Relaxed crystal structures

Mo2B (I4/mcm), relaxed in PBE:
{"group": "I4/mcm", "cell": {"a": 5.55, "c": 4.77}, "sites": [["Mo", "8h", 0.1695, 0.6695, 0], ["B", "4a", 0, 0, 0.25]]}

MoB (Cmcm), relaxed in PBE:
{"group": "Cmcm", "cell": {"a": 3.159, "b": 8.523, "c": 3.089}, "sites": [["Mo", "4c", 0, 0.1444, 0.25], ["B", "4c", 0, 0.4405, 0.25]]}

TaMo2B2 (P4/mbm), relaxed in PBE:
{"group": "P4/mbm", "cell": {"a": 6.055, "c": 6.467}, "sites": [["Ta", "4g", 0.1763, 0.6763, 0], ["Mo", "4h", 0.1763, 0.6763, 0.5], ["Mo", "4e", 0, 0, 0.2577], ["B", "8k", 0.3891, 0.8891, 0.2544]]}

TaMo2B3 (Cmcm), relaxed in PBE:
{"group": "Cmcm", "cell": {"a": 9.648, "b": 8.565, "c": 3.111}, "sites": [["Ta", "4c", 0, 0.1467, 0.25], ["Mo", "8g", 0.3347, 0.1434, 0.25], ["B", "4c", 0, 0.442, 0.25], ["B", "8g", 0.3302, 0.4399, 0.25]]}

Ta2Mo3B4 (Immm), relaxed in PBE:
{"group": "Immm", "cell": {"a": 3.234, "b": 3.135, "c": 20.351}, "sites": [["Mo", "2a", 0, 0, 0], ["Ta", "4i", 0, 0, 0.4178], ["B", "4i", 0, 0, 0.122], ["B", "4j", 0.5, 0, 0.329], ["Mo", "4j", 0.5, 0, 0.2067]]}

Ta2Mo3B4 (P-6m2), relaxed in PBE:
{"group": "P-6m2", "cell": {"a": 8.564, "c": 3.234}, "sites": [["Ta", "1a", 0, 0, 0], ["Ta", "3j", 0.2103, 0.7897, 0], ["Mo", "3j", 0.7894, 0.2106, 0], ["Mo", "3k", 0.5018, 0.4982, 0.5], ["B", "6m", 0.2157, 0.0011, 0.5], ["B", "1d", "1/3", "2/3", 0.5], ["B", "1f", "2/3", "1/3", 0.5]]}

TaMo2B2 (Pmmn), no spin, relaxed in PBE:
{"group": "Pmmn", "origin": 2, "cell": {"a": 3.225, "b": 3.142, "c": 11.74}, "sites": [["Mo", "2a", 0.25, 0.25, 0.0623], ["Ta", "2a", 0.25, 0.25, 0.7891], ["B", "2a", 0.25, 0.25, 0.2776], ["B", "2b", 0.25, 0.75, 0.3631], ["Mo", "2b", 0.25, 0.75, 0.5752]]}

Ta3Mo5B7 (Pmm2), relaxed in PBE:
{"group": "Pmm2", "cell": {"a": 3.205, "b": 6.208, "c": 8.525}, "sites": [["Mo", "1a", 0, 0, 0.151], ["Ta", "1b", 0, 0.5, 0.1574], ["Ta", "2g", 0, 0.2481, 0.8553], ["Mo", "1c", 0.5, 0, 0.6433], ["Mo", "1d", 0.5, 0.5, 0.6488], ["Mo", "2h", 0.5, 0.2453, 0.3629], ["B", "1b", 0, 0.5, 0.4423], ["B", "2g", 0, 0.2493, 0.5638], ["B", "1c", 0.5, 0, 0.9467], ["B", "1d", 0.5, 0.5, 0.9466], ["B", "2h", 0.5, 0.2487, 0.0667]]}

Ta4Mo7B8 (Immm), no spin, relaxed in PBE:
{"group": "Immm", "cell": {"a": 3.22, "b": 3.133, "c": 43.926}, "sites": [["Mo", "2a", 0, 0, 0], ["Mo", "4i", 0, 0, 0.465], ["Ta", "4i", 0, 0, 0.074], ["B", "4i", 0, 0, 0.4078], ["B", "4j", 0.5, 0, 0.1153], ["Mo", "4j", 0.5, 0, 0.3683], ["Ta", "4j", 0.5, 0, 0.173], ["B", "4j", 0.5, 0, 0.3093], ["B", "4i", 0, 0, 0.2133], ["Mo", "4i", 0, 0, 0.2704]]}

Ta2Mo3B4 (Pmmn), no spin, relaxed in PBE:
{"group": "Pmmn", "origin": 2, "cell": {"a": 3.228, "b": 3.132, "c": 20.362}, "sites": [["Mo", "2a", 0.25, 0.25, 0.0362], ["Ta", "2a", 0.25, 0.25, 0.8787], ["B", "2a", 0.25, 0.25, 0.1596], ["B", "2b", 0.25, 0.75, 0.2099], ["Mo", "2b", 0.25, 0.75, 0.7547], ["Ta", "2b", 0.25, 0.75, 0.3341], ["B", "2b", 0.25, 0.75, 0.6279], ["B", "2a", 0.25, 0.25, 0.5789], ["Mo", "2a", 0.25, 0.25, 0.4562]]}

Ta2Mo3B4 (P-4m2), no spin, relaxed in PBE:
{"group": "P-4m2", "cell": {"a": 3.177, "c": 20.386}, "sites": [["Mo", "2g", 0, 0.5, 0.0363], ["Ta", "2g", 0, 0.5, 0.8788], ["B", "2g", 0, 0.5, 0.1597], ["B", "2e", 0, 0, 0.21], ["Mo", "2f", 0.5, 0.5, 0.2451], ["Ta", "2e", 0, 0, 0.334], ["B", "2f", 0.5, 0.5, 0.3719], ["B", "2g", 0, 0.5, 0.5789], ["Mo", "2g", 0, 0.5, 0.4562]]}

Ta4Mo7B8 (Immm), relaxed in PBE:
{"group": "Immm", "cell": {"a": 3.22, "b": 3.133, "c": 43.926}, "sites": [["Mo", "2a", 0, 0, 0], ["Mo", "4i", 0, 0, 0.465], ["Ta", "4i", 0, 0, 0.074], ["B", "4i", 0, 0, 0.4078], ["B", "4j", 0.5, 0, 0.1153], ["Mo", "4j", 0.5, 0, 0.3683], ["Ta", "4j", 0.5, 0, 0.173], ["B", "4j", 0.5, 0, 0.3093], ["B", "4i", 0, 0, 0.2133], ["Mo", "4i", 0, 0, 0.2704]]}
